Relaxed surfaces of In4TlO6Cl4H (Cmc21)

Miller indices refer to the conventional cell with roughly a = 3.5 Å, b = 78.4 Å, c = 4.2 Å. A slab's termination, or an adsorbate's site, needn't be the most stable one. Unless it was free, the lattice is the bulk crystal's, which may come from another functional.

A (010) slab (8 Cl, 2 H, 8 In, 12 O and 2 Tl atoms), relaxed in r2SCAN+rVV10 with the first 22 atoms held:
32
Lattice="3.5231 0 0 0 4.1555 0 0 0 51.1607" pbc="T T F"
Cl 1.762 3.106 12.835
Cl 0 1.026 15.285
Tl 1.762 1.026 17.198
O 1.762 3.103 17.938
O 0 1.026 18.745
Tl 0 3.103 19.485
Cl 1.762 3.104 21.398
Cl 0 1.028 23.848
In 1.762 1.03 25.669
O 1.762 3.107 26.284
O 0 1.03 27.046
In 0 3.107 27.661
Cl 1.762 3.109 29.483
Cl 0 1.036 31.945
In 1.762 1.035 33.759
O 1.762 3.113 34.327
O 0 1.031 35.183
In 0 3.11 35.748
O 1.762 3.153 37.117
H 1.762 2.365 37.751
H 1.762 0.287 38.155
O 1.762 1.075 38.789
Cl 0 1.034 7.278
In 1.762 1.033 9.085
O 1.762 3.111 9.679
O 0 1.033 10.436
In 0 3.111 11.03
In 0 1.047 40.135
O 0 3.123 40.676
O 1.762 1.05 41.534
In 1.762 3.127 42.078
Cl 0 3.13 43.876

A (010) slab (8 Cl, 2 H, 8 In, 12 O and 2 Tl atoms), relaxed in r2SCAN+rVV10 with the first 22 atoms held:
32
Lattice="3.5231 0 0 0 4.1555 0 0 0 51.1735" pbc="T T F"
Cl 1.762 3.104 13.313
Cl 0 1.028 15.763
In 1.762 1.03 17.584
O 1.762 3.107 18.2
O 0 1.03 18.962
In 0 3.107 19.576
Cl 1.762 3.109 21.398
Cl 0 1.036 23.861
In 1.762 1.035 25.674
O 1.762 3.113 26.242
O 0 1.031 27.098
In 0 3.11 27.664
O 1.762 3.153 29.032
H 1.762 2.365 29.666
H 1.762 0.287 30.07
O 1.762 1.075 30.705
In 0 1.032 32.073
O 0 3.109 32.638
O 1.762 1.035 33.494
In 1.762 3.113 34.063
Cl 0 3.114 35.876
Cl 1.762 1.031 38.338
Cl 0 1.013 7.315
Tl 1.762 1.013 9.206
O 1.762 3.091 9.917
O 0 1.014 10.714
Tl 0 3.092 11.425
In 0 1.029 40.143
O 0 3.107 40.736
O 1.762 1.028 41.494
In 1.762 3.106 42.088
Cl 0 3.104 43.895

A (010) slab (16 Cl, 4 H, 16 In, 24 O and 4 Tl atoms), relaxed in r2SCAN+rVV10 with the first 34 atoms held:
64
Lattice="3.5231 0 0 0 4.1555 0 0 0 90.3968" pbc="T T F"
In 1.762 1.035 25.674
O 1.762 3.113 26.242
O 0 1.031 27.098
In 0 3.11 27.664
O 1.762 3.153 29.032
H 1.762 2.365 29.666
H 1.762 0.287 30.07
O 1.762 1.075 30.705
In 0 1.032 32.073
O 0 3.109 32.638
O 1.762 1.035 33.494
In 1.762 3.113 34.063
Cl 0 3.114 35.876
Cl 1.762 1.031 38.338
In 0 1.03 40.16
O 0 3.107 40.775
O 1.762 1.03 41.537
In 1.762 3.107 42.152
Cl 0 3.106 43.974
Cl 1.762 1.026 46.423
Tl 0 1.026 48.337
O 0 3.103 49.077
O 1.762 1.026 49.883
Tl 1.762 3.103 50.623
Cl 0 3.104 52.537
Cl 1.762 1.028 54.986
In 0 1.03 56.808
O 0 3.107 57.423
O 1.762 1.03 58.185
In 1.762 3.107 58.8
Cl 0 3.109 60.621
Cl 1.762 1.036 63.084
In 0 1.035 64.897
O 0 3.113 65.466
Cl 0 1.036 7.454
Tl 1.762 1.032 9.345
O 1.762 3.11 10.056
O 0 1.032 10.853
Tl 0 3.11 11.563
Cl 1.762 3.108 13.451
Cl 0 1.032 15.888
In 1.762 1.033 17.692
O 1.762 3.11 18.284
O 0 1.033 19.043
In 0 3.111 19.635
Cl 1.762 3.111 21.439
Cl 0 1.036 23.882
O 1.762 1.03 66.297
In 1.762 3.109 66.852
O 0 3.142 68.201
H 0 2.378 68.838
H 0 0.299 69.241
O 0 1.064 69.878
In 1.762 1.031 71.223
O 1.762 3.108 71.763
O 0 1.035 72.622
In 0 3.112 73.164
Cl 1.762 3.115 74.959
Cl 0 1.036 77.418
In 1.762 1.035 79.222
O 1.762 3.113 79.816
O 0 1.035 80.573
In 0 3.113 81.167
Cl 1.762 3.113 82.974
